Relaxed structures from a DFT study of these cases:
- tricarbonyl(trimethylenemethane)ruthenium adsorbed on a full inhibitor layer of ethanol (bound by EtOH + OH* → C2H5O* + H2O; 4.1 per nm²) on amorphous TiO2 with 4.1 OH per nm²
- the reaction [C2H5O]* + Ru(tmm)(CO)3 → [C2H5O]Ru(tmm)(CO)2* + CO (Ru(tmm)(CO)3 = tricarbonyl(trimethylenemethane)ruthenium) at a full inhibitor layer of ethanol (bound by EtOH + OH* → C2H5O* + H2O; 4.1 per nm²) on amorphous TiO2 with 4.1 OH per nm²
- the reaction Ru(tmm)(CO)3 → Ru(tmm)(CO)2* + CO (Ru(tmm)(CO)3 = tricarbonyl(trimethylenemethane)ruthenium) at a full inhibitor layer of ethanol (bound by EtOH + OH* → C2H5O* + H2O; 4.1 per nm²) on amorphous TiO2 with 4.1 OH per nm²
- tricarbonyl(trimethylenemethane)ruthenium adsorbed on a full inhibitor layer of ethanol (bound by EtOH + OH* → C2H5O* + H2O; 4.1 per nm²), less one molecule per cell, on amorphous TiO2 with 4.1 OH per nm²
- the reaction O-H* + Ru(tmm)(CO)3 → O-Ru(CO)3(tmm·H)* (Ru(tmm)(CO)3 = tricarbonyl(trimethylenemethane)ruthenium) at a full inhibitor layer of ethanol (bound by EtOH + OH* → C2H5O* + H2O; 4.1 per nm²), less one molecule per cell, on amorphous TiO2 with 4.1 OH per nm²
- the reaction [C2H5O]* + Ru(tmm)(CO)3 → [C2H5O]Ru(tmm)(CO)2* + CO (Ru(tmm)(CO)3 = tricarbonyl(trimethylenemethane)ruthenium) at a full inhibitor layer of ethanol (bound by EtOH + OH* → C2H5O* + H2O; 4.1 per nm²), less one molecule per cell, on amorphous TiO2 with 4.1 OH per nm²
- the reaction Ru(tmm)(CO)3 → Ru(tmm)(CO)2* + CO (Ru(tmm)(CO)3 = tricarbonyl(trimethylenemethane)ruthenium) at a full inhibitor layer of ethanol (bound by EtOH + OH* → C2H5O* + H2O; 4.1 per nm²), less one molecule per cell, on amorphous TiO2 with 4.1 OH per nm²

They can include metastable forms and reference structures, such as a clean host or a free molecule. Learned potentials proposed many of the starting structures, and made any amorphous part.

A slab (C19H36O78RuTi36), relaxed in r2SCAN+rVV10 with the first 47 atoms held:
170
Lattice="13 0 0 -6.5 11.2583 0 0 0 30" pbc="T T F"
O 7.145 3.862 6
O -3.152 5.491 6.403
O 4.19 3.112 6.476
O 3.922 0.177 6.751
Ti 8.773 4.061 6.781
O -2.293 8.465 6.923
O 9.6 2.466 7.042
Ti 5.65 3.967 7.069
Ti -2.344 6.75 7.475
Ti 3.905 1.723 7.724
O 5.365 5.664 7.66
Ti -2.189 10.043 7.885
O -0.652 6.258 7.987
Ti 9.406 1.253 8.396
O 8.118 4.448 8.43
O 4.618 8.38 8.356
O 4.009 11.092 8.418
O 5.609 2.754 8.466
O 7.615 0.843 8.588
O 2.293 1.978 8.579
O -0.467 9.516 8.633
O -3.709 9.711 8.83
Ti 5.281 6.845 9.042
O 4.681 0.531 9.054
O -3.212 6.684 9.059
O 7.301 7.459 9.077
O 1.489 4.777 9.332
O 6.505 10.214 9.357
Ti 4.756 9.804 9.48
Ti 6.247 1.338 9.596
Ti 8.244 5.801 9.605
Ti 0.101 5.889 9.558
Ti -5.105 9.102 9.731
O 9.809 2.031 9.945
O 3.756 6.204 9.909
Ti 1.299 1.832 10.098
Ti 0.307 9.35 10.187
O 2.165 9.78 10.227
O -0.526 1.768 10.281
O 6.402 5.481 10.282
O 0.693 7.411 10.531
Ti 2.87 4.807 10.566
O -1.097 5.112 10.661
O 4.293 3.589 10.766
O 5.373 8.192 10.752
O -0.17 11.157 10.923
O 1.778 0.325 10.963
O 6.796 2.591 11.059
O 8.904 5.025 11.148
Ti 10.99 1.402 11.189
O 1.801 3.08 11.328
O -1.361 8.972 11.308
O 4.397 10.714 11.268
Ti 5.806 4.264 11.445
O -4.401 8.738 11.431
Ti -2.448 4.917 11.817
Ti 2.668 10.096 11.947
O 10.705 3.039 12.14
O 1.999 5.453 12.13
O 8.789 0.702 12.17
Ti -2.839 8.593 12.29
O 4.718 5.633 12.406
Ti 1.481 7.272 12.378
Ti 5.056 7.554 12.377
O 3.144 8.172 12.435
O 0.942 9.398 12.425
O -2.463 6.752 12.503
Ti 2.203 0.14 12.723
Ti 7.478 1.841 12.657
Ti -0.708 10.454 12.659
O -2.679 10.564 12.762
O 6.827 7.042 12.966
O 11.938 1.191 13.074
Ti 1.886 3.494 13.189
O 6.36 3.923 13.315
O 6.191 0.832 13.37
O 2.268 1.715 13.532
O 5.48 9.012 13.529
O -5.531 10.379 13.599
O -2.23 4.729 13.782
O 0.561 7.051 13.834
Ti -1.439 2.97 13.867
O 0.276 3.586 13.969
Ti 7.363 8.4 13.967
Ti 5.487 10.852 13.99
O 8.414 2.611 14.111
O -3.706 8.193 14.063
O -1.04 9.262 14.119
Ti 4.785 4.995 14.227
O 3.54 10.632 14.162
O 3.251 4.084 14.268
Ti -2.949 6.415 14.337
O 4.424 6.706 14.782
O 8.525 5.653 14.918
Ti 7.498 4.157 14.988
Ti -0.14 8.238 15.248
O 10.822 2.416 15.407
O 12.534 0.002 15.622
H 5.083 0.369 15.567
O 7.841 0.384 15.616
O -1.576 6.676 15.569
O 1.519 8.913 15.613
O 5.924 4.632 15.683
O 6.868 8.097 15.683
Ti 9.085 1.899 15.788
Ti 2.823 10.142 15.757
H 1.602 1.751 15.887
H 0.511 5.033 15.904
H 5.646 2 15.958
H -5.101 10.548 16.072
Ti 5.168 7.651 16.177
C 5.564 0.977 16.331
O 8.243 3.262 16.513
H -1.928 4.883 16.537
O 4.152 9.12 16.49
C -5.87 11.192 16.513
H -2.609 9.863 16.594
C 6.907 0.408 16.726
C -1.347 5.798 16.694
C 1.192 1.311 16.796
C 0.126 5.485 16.818
O -0.894 8.774 16.86
O 9.755 0.423 17.008
H -2.864 8.182 17.045
H 0.707 6.384 17.055
H 0.29 10.64 17.082
H 4.923 1.005 17.217
H 0.427 1.981 17.191
C -2.221 9.056 17.23
H 6.781 10.699 17.428
H 7.338 0.993 17.548
H 1.996 1.233 17.533
H 7.881 6.226 17.459
H 0.281 4.787 17.643
H -1.723 6.303 17.588
H 11.525 1.191 17.704
O 5.247 6.778 17.733
H 2.465 8.248 18.006
C 10.712 0.552 18.058
H 5.885 4.88 18.138
H 4.617 10.816 18.264
C 6.032 5.895 18.516
C 7.498 6.274 18.479
H 0.801 8.778 18.592
O 3.028 4.666 18.71
C -2.293 9.444 18.695
C 1.813 8.48 18.838
H 7.647 7.289 18.854
H -1.669 10.317 18.895
H -3.322 9.684 18.974
H 9.643 2.133 19.072
H 8.077 5.585 19.099
C 10.05 1.141 19.285
H -1.95 8.622 19.327
C 2.633 5.512 19.371
H 5.645 5.941 19.542
H 4.348 8.106 19.525
H 9.237 0.5 19.631
H 10.777 1.239 20.094
C 2.41 8.915 20.062
O -0.99 6.048 20.232
C 0.109 6.359 20.333
C 3.682 8.331 20.351
Ru 1.923 6.929 20.451
H 0.496 9.342 20.99
C 1.512 9.013 21.172
H 4.138 8.525 21.315
C 2.325 6.151 22.152
H 1.915 9.229 22.154
O 2.587 5.717 23.178

A slab (C19H36O78RuTi36), relaxed in r2SCAN+rVV10 with the first 47 atoms held:
170
Lattice="13 0 0 -6.5 11.2583 0 0 0 30" pbc="T T F"
O 7.145 3.862 6
O -3.152 5.491 6.403
O 4.19 3.112 6.476
O 3.922 0.177 6.751
Ti 8.773 4.061 6.781
O -2.293 8.465 6.923
O 9.6 2.466 7.042
Ti 5.65 3.967 7.07
Ti -2.344 6.75 7.475
Ti 3.905 1.723 7.724
O 5.365 5.664 7.66
Ti -2.189 10.043 7.885
O -0.652 6.258 7.987
Ti 9.406 1.253 8.396
O 8.118 4.448 8.43
O 4.618 8.38 8.356
O 4.009 11.092 8.418
O 5.609 2.754 8.466
O 7.615 0.843 8.588
O 2.293 1.978 8.579
O -0.467 9.516 8.633
O -3.709 9.711 8.83
Ti 5.281 6.845 9.042
O 4.681 0.531 9.054
O -3.212 6.684 9.059
O 7.301 7.459 9.077
O 1.489 4.777 9.332
O 6.505 10.214 9.357
Ti 4.756 9.804 9.48
Ti 6.247 1.338 9.596
Ti 8.244 5.801 9.605
Ti 0.101 5.889 9.558
Ti -5.105 9.102 9.731
O 9.809 2.031 9.945
O 3.756 6.204 9.909
Ti 1.299 1.832 10.098
Ti 0.307 9.35 10.187
O 2.165 9.78 10.227
O -0.526 1.768 10.281
O 6.402 5.481 10.282
O 0.693 7.411 10.531
Ti 2.87 4.807 10.566
O -1.097 5.112 10.661
O 4.293 3.589 10.766
O 5.373 8.192 10.752
O -0.17 11.157 10.923
O 1.778 0.325 10.963
O 6.798 2.59 11.058
O 8.903 5.025 11.148
Ti 10.99 1.401 11.188
O 1.805 3.076 11.331
O -1.359 8.973 11.315
O 4.398 10.713 11.271
Ti 5.808 4.262 11.444
O -4.401 8.731 11.426
Ti -2.449 4.916 11.816
Ti 2.665 10.097 11.946
O 10.7 3.038 12.137
O 1.999 5.455 12.129
O 8.788 0.701 12.173
Ti -2.843 8.59 12.286
O 4.722 5.633 12.409
Ti 1.482 7.272 12.38
Ti 5.056 7.553 12.378
O 3.144 8.172 12.437
O 0.943 9.397 12.425
O -2.464 6.752 12.501
Ti 2.204 0.143 12.722
Ti 7.478 1.844 12.661
Ti -0.708 10.452 12.663
O -2.68 10.559 12.767
O 6.829 7.045 12.967
O 11.939 1.193 13.067
Ti 1.887 3.488 13.192
O 6.371 3.921 13.31
O 6.188 0.837 13.367
O 5.474 9.005 13.54
O 2.254 1.709 13.55
O -5.538 10.372 13.569
O -2.235 4.728 13.781
O 0.563 7.056 13.838
Ti -1.442 2.969 13.862
O 0.273 3.59 13.961
Ti 7.362 8.402 13.969
Ti 5.485 10.852 13.982
O 8.416 2.603 14.122
O -3.703 8.196 14.061
O -1.021 9.282 14.141
Ti 4.789 4.991 14.229
O 3.546 10.639 14.18
O 3.253 4.082 14.265
Ti -2.953 6.416 14.335
O 4.435 6.699 14.795
O 8.521 5.654 14.918
Ti 7.504 4.15 14.989
Ti -0.133 8.238 15.26
O 10.825 2.406 15.4
O 12.565 0.001 15.605
H 5.084 0.326 15.57
O 7.843 0.384 15.617
O -1.58 6.677 15.564
O 1.528 8.905 15.632
O 5.924 4.608 15.682
O 6.876 8.106 15.688
Ti 9.092 1.894 15.806
Ti 2.827 10.139 15.774
H 5.625 1.969 15.944
H 0.506 5.045 15.856
H -4.949 10.842 15.867
H 1.273 2.052 16.009
Ti 5.177 7.657 16.184
C 5.557 0.949 16.327
C 0.714 0.016 16.43
O 8.252 3.264 16.518
H -1.937 4.865 16.493
O 4.159 9.123 16.507
C 6.908 0.403 16.727
C -1.353 5.775 16.671
H -2.606 9.838 16.653
C 0.119 5.456 16.788
C 1.044 1.427 16.871
O -0.881 8.754 16.881
O 9.733 0.412 17.042
H 0.697 6.344 17.069
H -2.845 8.147 17.073
H 0.306 10.637 17.095
H 4.917 0.976 17.214
C -2.206 9.02 17.269
H -5.977 10.613 17.283
H 0.209 1.874 17.414
H 7.329 1.003 17.544
H 1.919 1.413 17.526
H 7.9 6.222 17.467
H 0.27 4.719 17.58
H -1.731 6.26 17.575
O 5.268 6.77 17.731
H 11.652 0.253 17.763
C 10.653 0.469 18.135
H 10.898 2.616 18.112
H 5.897 4.864 18.105
H 2.468 8.256 18.058
O 3.041 4.596 18.491
C 6.044 5.871 18.505
C 7.511 6.247 18.487
H 0.801 8.724 18.684
C -2.267 9.379 18.741
C 10.595 1.825 18.803
H 3.874 10.934 18.836
H 7.659 7.252 18.887
C 1.815 8.413 18.906
H -3.294 9.604 19.036
H -1.648 10.254 18.952
H 8.084 5.541 19.092
H 9.586 2.045 19.16
C 2.646 5.397 19.206
H -1.91 8.548 19.354
H 5.647 5.898 19.527
H 4.349 7.993 19.561
H 11.273 1.85 19.659
O -0.979 5.855 20.141
C 0.121 6.162 20.243
C 2.408 8.746 20.163
Ru 1.935 6.731 20.389
C 3.683 8.144 20.403
H 0.493 9.081 21.127
C 1.512 8.745 21.278
H 4.139 8.261 21.379
C 2.348 5.82 22.017
H 1.915 8.876 22.274
O 2.619 5.309 23.005

A slab (C19H36O78RuTi36), relaxed in r2SCAN+rVV10 with the first 47 atoms held:
170
Lattice="13 0 0 -6.5 11.2583 0 0 0 30" pbc="T T F"
O 7.145 3.862 6
O -3.152 5.491 6.403
O 4.19 3.112 6.476
O 3.922 0.177 6.751
Ti 8.773 4.061 6.781
O -2.293 8.465 6.923
O 9.6 2.466 7.042
Ti 5.65 3.967 7.07
Ti -2.344 6.75 7.475
Ti 3.905 1.723 7.724
O 5.365 5.664 7.66
Ti -2.189 10.043 7.885
O -0.652 6.258 7.987
Ti 9.406 1.253 8.396
O 8.118 4.448 8.43
O 4.618 8.38 8.356
O 4.009 11.092 8.418
O 5.609 2.754 8.466
O 7.615 0.843 8.588
O 2.293 1.978 8.579
O -0.467 9.516 8.633
O -3.709 9.711 8.83
Ti 5.281 6.845 9.042
O 4.681 0.531 9.054
O -3.212 6.684 9.059
O 7.301 7.459 9.077
O 1.489 4.777 9.332
O 6.505 10.214 9.357
Ti 4.756 9.804 9.48
Ti 6.247 1.338 9.596
Ti 8.244 5.801 9.605
Ti 0.101 5.889 9.558
Ti -5.105 9.102 9.731
O 9.809 2.031 9.945
O 3.756 6.204 9.909
Ti 1.299 1.832 10.098
Ti 0.307 9.35 10.187
O 2.165 9.78 10.227
O -0.526 1.768 10.281
O 6.402 5.481 10.282
O 0.693 7.411 10.531
Ti 2.87 4.807 10.566
O -1.097 5.112 10.661
O 4.293 3.589 10.766
O 5.373 8.192 10.752
O -0.17 11.157 10.923
O 1.778 0.325 10.963
O 6.796 2.59 11.06
O 8.903 5.024 11.148
Ti 10.99 1.402 11.189
O 1.801 3.08 11.327
O -1.362 8.972 11.308
O 4.397 10.714 11.268
Ti 5.805 4.264 11.445
O -4.402 8.739 11.431
Ti -2.449 4.917 11.817
Ti 2.67 10.093 11.947
O 10.704 3.038 12.14
O 1.998 5.453 12.13
O 8.79 0.701 12.17
Ti -2.839 8.593 12.289
O 4.717 5.633 12.406
Ti 1.48 7.273 12.378
Ti 5.058 7.553 12.378
O 3.144 8.172 12.435
O 0.942 9.397 12.425
O -2.465 6.753 12.502
Ti 2.204 0.142 12.723
Ti 7.48 1.838 12.656
Ti -0.708 10.454 12.659
O -2.679 10.564 12.762
O 6.827 7.044 12.965
O 11.937 1.191 13.073
Ti 1.885 3.497 13.188
O 6.36 3.926 13.315
O 6.193 0.831 13.371
O 2.269 1.717 13.529
O 5.48 9.013 13.528
O -5.531 10.381 13.599
O -2.231 4.729 13.781
O 0.561 7.05 13.835
Ti -1.44 2.97 13.866
O 0.275 3.586 13.967
Ti 7.364 8.403 13.965
Ti 5.487 10.853 13.99
O 8.412 2.609 14.111
O -3.706 8.193 14.063
O -1.039 9.262 14.119
Ti 4.785 4.994 14.228
O 3.54 10.631 14.163
O 3.249 4.086 14.268
Ti -2.952 6.415 14.336
O 4.43 6.706 14.782
O 8.522 5.652 14.918
Ti 7.497 4.155 14.989
Ti -0.141 8.238 15.249
O 10.822 2.415 15.406
O 12.532 0.001 15.623
H 5.085 0.353 15.573
O 7.841 0.382 15.618
O -1.579 6.678 15.567
O 1.519 8.911 15.615
O 5.922 4.625 15.685
O 6.87 8.102 15.682
Ti 9.085 1.897 15.788
Ti 2.822 10.14 15.758
H 1.597 1.759 15.88
H 0.507 5.035 15.885
H 5.64 1.988 15.959
H -5.1 10.557 16.074
Ti 5.171 7.654 16.177
C 5.563 0.966 16.335
O 8.244 3.26 16.514
H -1.931 4.879 16.526
O 4.15 9.118 16.494
C -5.871 11.2 16.513
H -2.612 9.856 16.616
C 6.909 0.405 16.73
C -1.348 5.792 16.687
C 1.186 1.322 16.79
C 0.125 5.478 16.804
O -0.892 8.771 16.863
O 9.756 0.422 17.009
H 0.706 6.375 17.05
H -2.858 8.172 17.058
H 0.298 10.638 17.091
H 4.922 0.993 17.221
H 0.417 1.991 17.179
C -2.216 9.046 17.245
H 6.783 10.709 17.43
H 7.338 0.996 17.549
H 1.988 1.252 17.529
H 7.89 6.233 17.458
H 0.281 4.771 17.621
H -1.722 6.292 17.584
H 11.512 1.208 17.719
O 5.257 6.776 17.731
H 2.462 8.256 18.023
C 10.712 0.548 18.061
H 5.895 4.877 18.124
H 4.635 10.815 18.247
C 6.04 5.889 18.51
C 7.506 6.27 18.479
O 3.03 4.625 18.616
H 0.797 8.754 18.632
C -2.279 9.424 18.712
H 7.653 7.281 18.866
C 1.812 8.452 18.866
H -1.658 10.299 18.912
H -3.307 9.658 19.001
H 9.614 2.087 19.107
H 8.084 5.574 19.091
C 10.039 1.099 19.3
C 2.641 5.459 19.295
H -1.927 8.6 19.336
H 5.65 5.926 19.534
H 4.349 8.065 19.533
H 9.239 0.435 19.632
H 10.765 1.194 20.11
C 2.409 8.844 20.103
O -0.981 5.965 20.2
C 0.121 6.271 20.294
Ru 1.934 6.843 20.42
C 3.685 8.256 20.368
H 0.496 9.225 21.052
C 1.514 8.896 21.218
H 4.142 8.416 21.337
C 2.35 6.003 22.087
H 1.919 9.075 22.207
O 2.618 5.533 23.096

A slab (C12H30O75Ti36), relaxed in r2SCAN+rVV10 with the first 47 atoms held:
153
Lattice="13 0 0 -6.5 11.2583 0 0 0 27.5" pbc="T T F"
O 7.145 3.862 6
O -3.152 5.491 6.403
O 4.19 3.112 6.476
O 3.922 0.177 6.751
Ti 8.773 4.061 6.781
O -2.293 8.465 6.923
O 9.6 2.466 7.042
Ti 5.65 3.967 7.069
Ti -2.344 6.75 7.476
Ti 3.905 1.723 7.724
O 5.365 5.664 7.66
Ti -2.189 10.043 7.885
O -0.652 6.258 7.987
Ti 9.406 1.253 8.396
O 8.118 4.448 8.43
O 4.618 8.38 8.356
O 4.009 11.092 8.418
O 5.609 2.754 8.466
O 7.615 0.843 8.588
O 2.293 1.978 8.579
O -0.467 9.516 8.633
O -3.709 9.711 8.83
Ti 5.281 6.845 9.042
O 4.681 0.531 9.054
O -3.212 6.684 9.059
O 7.301 7.459 9.077
O 1.489 4.777 9.332
O 6.505 10.214 9.357
Ti 4.756 9.804 9.48
Ti 6.247 1.338 9.596
Ti 8.244 5.801 9.605
Ti 0.101 5.889 9.558
Ti -5.105 9.102 9.731
O 9.809 2.031 9.945
O 3.756 6.204 9.909
Ti 1.299 1.832 10.098
Ti 0.307 9.35 10.187
O 2.165 9.78 10.227
O -0.526 1.768 10.281
O 6.402 5.481 10.282
O 0.693 7.411 10.531
Ti 2.87 4.807 10.566
O -1.097 5.112 10.661
O 4.293 3.589 10.766
O 5.373 8.192 10.752
O -0.17 11.157 10.923
O 1.778 0.325 10.963
O 6.797 2.593 11.057
O 8.905 5.025 11.148
Ti 10.99 1.399 11.188
O 1.801 3.079 11.328
O -1.36 8.972 11.316
O 4.4 10.711 11.27
Ti 5.805 4.265 11.444
O -4.4 8.732 11.427
Ti -2.448 4.915 11.818
Ti 2.669 10.094 11.948
O 10.706 3.036 12.139
O 1.998 5.452 12.131
O 8.793 0.703 12.167
Ti -2.844 8.587 12.291
O 4.712 5.641 12.4
Ti 1.484 7.273 12.379
Ti 5.06 7.557 12.38
O 3.147 8.175 12.435
O 0.944 9.399 12.425
O -2.463 6.749 12.507
Ti 7.478 1.835 12.649
Ti 2.198 0.132 12.724
Ti -0.71 10.449 12.663
O -2.685 10.555 12.769
O 6.823 7.04 12.979
O 11.941 1.187 13.071
Ti 1.885 3.488 13.188
O 6.347 3.933 13.314
O 6.189 0.833 13.365
O 2.263 1.708 13.53
O 5.474 9 13.563
O -5.535 10.367 13.598
O -2.224 4.727 13.782
O 0.569 7.062 13.837
Ti -1.437 2.966 13.864
O 0.28 3.583 13.974
Ti 7.363 8.39 13.995
Ti 5.485 10.849 13.992
O 8.401 2.618 14.103
O -3.7 8.189 14.068
O -1.023 9.278 14.135
Ti 4.781 4.992 14.218
O 3.536 10.636 14.157
O 3.251 4.077 14.27
Ti -2.945 6.41 14.343
O 4.394 6.707 14.781
O 8.528 5.647 14.915
Ti 7.487 4.162 14.996
Ti -0.134 8.243 15.263
O 10.816 2.413 15.398
O 12.542 0.011 15.619
H 5.075 0.335 15.56
O 7.834 0.38 15.613
O -1.559 6.664 15.568
O 5.905 4.627 15.679
O 6.876 8.081 15.706
O 1.524 8.902 15.654
Ti 9.075 1.898 15.771
Ti 2.82 10.145 15.757
H 1.603 1.766 15.875
H 5.627 1.977 15.923
H 0.6 5.088 15.865
H -5.086 10.562 16.047
Ti 5.142 7.658 16.153
C 5.55 0.96 16.314
O 8.237 3.255 16.507
H -1.82 4.845 16.513
O 4.153 9.143 16.486
H -2.641 9.813 16.533
C -5.854 11.198 16.499
C 6.896 0.407 16.721
C -1.278 5.783 16.675
C 1.208 1.317 16.786
C 0.21 5.533 16.78
O -0.906 8.775 16.862
O 9.75 0.432 17.002
H 0.755 6.46 16.996
H -2.863 8.151 17.061
H 0.286 10.643 17.09
H 4.906 0.998 17.197
H 0.446 1.98 17.199
C -2.24 9.046 17.21
H 6.809 10.698 17.414
H 7.319 1.008 17.536
H 2.023 1.232 17.51
H 3.69 5.185 17.509
H 0.408 4.856 17.614
H -1.664 6.261 17.58
H 11.508 1.258 17.659
O 5.071 6.698 17.655
C 10.734 0.579 18.024
H 4.687 10.858 18.194
C 4.183 5.795 18.277
H 2.588 7.231 18.486
C -2.335 9.501 18.653
H -1.738 10.4 18.815
H 4.777 5.118 18.899
H -3.373 9.722 18.914
H 9.625 2.088 19.101
C 3.161 6.543 19.111
C 10.087 1.114 19.283
H -1.968 8.724 19.326
H 9.316 0.43 19.642
H 2.468 5.843 19.584
H 3.656 7.122 19.892
H 10.835 1.233 20.07

A slab (C19H36O78RuTi36), relaxed in r2SCAN+rVV10 with the first 47 atoms held:
170
Lattice="13 0 0 -6.5 11.2583 0 0 0 30" pbc="T T F"
O 7.145 3.862 6
O -3.152 5.491 6.403
O 4.19 3.112 6.476
O 3.922 0.177 6.751
Ti 8.773 4.061 6.781
O -2.293 8.465 6.923
O 9.6 2.466 7.042
Ti 5.65 3.967 7.07
Ti -2.344 6.75 7.475
Ti 3.905 1.723 7.724
O 5.365 5.664 7.66
Ti -2.189 10.043 7.885
O -0.652 6.258 7.987
Ti 9.406 1.253 8.396
O 8.118 4.448 8.43
O 4.618 8.38 8.356
O 4.009 11.092 8.418
O 5.609 2.754 8.466
O 7.615 0.843 8.588
O 2.293 1.978 8.579
O -0.467 9.516 8.633
O -3.709 9.711 8.83
Ti 5.281 6.845 9.042
O 4.681 0.531 9.054
O -3.212 6.684 9.059
O 7.301 7.459 9.077
O 1.489 4.777 9.332
O 6.505 10.214 9.357
Ti 4.756 9.804 9.48
Ti 6.247 1.338 9.596
Ti 8.244 5.801 9.605
Ti 0.101 5.889 9.558
Ti -5.105 9.102 9.731
O 9.809 2.031 9.945
O 3.756 6.204 9.909
Ti 1.299 1.832 10.098
Ti 0.307 9.35 10.187
O 2.165 9.78 10.227
O -0.526 1.768 10.281
O 6.402 5.481 10.282
O 0.693 7.411 10.531
Ti 2.87 4.807 10.566
O -1.097 5.112 10.661
O 4.293 3.589 10.766
O 5.373 8.192 10.752
O -0.17 11.157 10.923
O 1.778 0.325 10.963
O 6.802 2.594 11.063
Ti 10.989 1.4 11.191
O 8.907 5.03 11.151
O 1.8 3.077 11.333
O -1.358 8.975 11.315
O 4.399 10.714 11.272
Ti 5.806 4.26 11.439
O -4.396 8.724 11.423
Ti -2.445 4.913 11.819
Ti 2.663 10.103 11.949
O 10.698 3.035 12.147
O 1.991 5.453 12.126
O 8.793 0.715 12.181
Ti -2.841 8.589 12.287
O 4.706 5.637 12.386
Ti 1.491 7.274 12.371
Ti 5.053 7.554 12.38
O 3.149 8.183 12.422
O 0.945 9.407 12.425
O -2.447 6.75 12.504
Ti 2.195 0.127 12.723
Ti 7.485 1.855 12.67
Ti -0.71 10.459 12.658
O -2.685 10.555 12.767
O 6.822 7.028 12.973
O 11.925 1.185 13.078
Ti 1.863 3.475 13.195
O 6.179 0.853 13.347
O 6.345 3.937 13.317
O 2.241 1.699 13.544
O 5.477 8.985 13.575
O -5.54 10.349 13.573
O -2.224 4.725 13.783
O 0.579 7.075 13.831
Ti -1.463 2.955 13.88
O 0.254 3.568 13.984
Ti 7.365 8.371 13.993
Ti 5.487 10.839 13.988
O 8.389 2.639 14.143
O -3.694 8.186 14.063
O -1.012 9.296 14.138
Ti 4.744 5.018 14.208
O 3.54 10.625 14.16
O 3.227 4.074 14.265
Ti -2.921 6.417 14.337
O 4.342 6.727 14.726
O 8.552 5.649 14.914
Ti 7.46 4.205 14.968
Ti -0.122 8.254 15.257
O 10.763 2.415 15.42
H 5.017 0.436 15.459
O 7.831 0.386 15.548
O -1.516 6.667 15.54
O 12.578 0.01 15.6
O 5.903 4.737 15.658
O 6.881 8.031 15.701
O 1.539 8.907 15.662
Ti 9.035 1.902 15.831
H 0.739 5.207 15.828
Ti 2.823 10.154 15.763
H 5.63 2.046 15.862
H 1.578 1.804 15.959
H -5.027 10.586 15.97
Ti 5.13 7.654 16.119
C 5.525 1.02 16.224
O 4.198 9.161 16.441
O 8.127 3.27 16.549
H -1.665 4.827 16.452
H -2.629 9.834 16.49
C -5.809 11.169 16.469
C 6.847 0.407 16.62
C -1.179 5.791 16.635
C 0.319 5.617 16.746
C 1.21 1.284 16.843
O -0.916 8.77 16.85
O 9.692 0.439 17.033
H 0.822 6.561 16.989
H -2.883 8.158 16.965
H 0.204 10.638 16.956
H 4.895 1.061 17.116
C -2.262 9.044 17.162
H 0.429 1.888 17.307
H 6.875 10.595 17.349
H 7.268 0.959 17.468
H 8.869 6.011 17.464
H -1.594 6.232 17.546
H 11.665 0.624 17.558
H 2.037 1.182 17.551
H 0.54 4.932 17.568
O 4.945 6.817 17.694
C 10.692 0.676 18.036
H 10.543 1.7 18.398
H 10.499 4.284 18.365
H 3.261 5.919 18.425
C 8.301 5.883 18.379
H 3.227 7.694 18.397
O 4.691 3.782 18.48
C 5.842 3.788 18.49
H 7.481 6.573 18.537
C 3.858 6.82 18.604
C -2.414 9.455 18.613
Ru 7.72 3.71 18.685
H -3.461 9.678 18.829
H 4.226 9.934 18.825
H -1.817 10.343 18.833
C 1.111 9.057 19.002
C 9.847 4.194 19.225
C 4.074 10.954 19.179
H -2.094 8.652 19.278
C 7.613 2.054 19.544
C 8.889 5.219 19.489
O 0.71 8.276 19.71
H 3.097 11.027 19.656
H 4.84 11.18 19.925
C 4.356 6.849 20.031
H 10.24 3.629 20.062
O 7.527 1.118 20.218
H 4.942 5.956 20.245
H 4.977 7.73 20.206
C 7.935 4.844 20.509
H 7.117 5.523 20.716
H 3.51 6.878 20.721
H 8.286 4.268 21.357
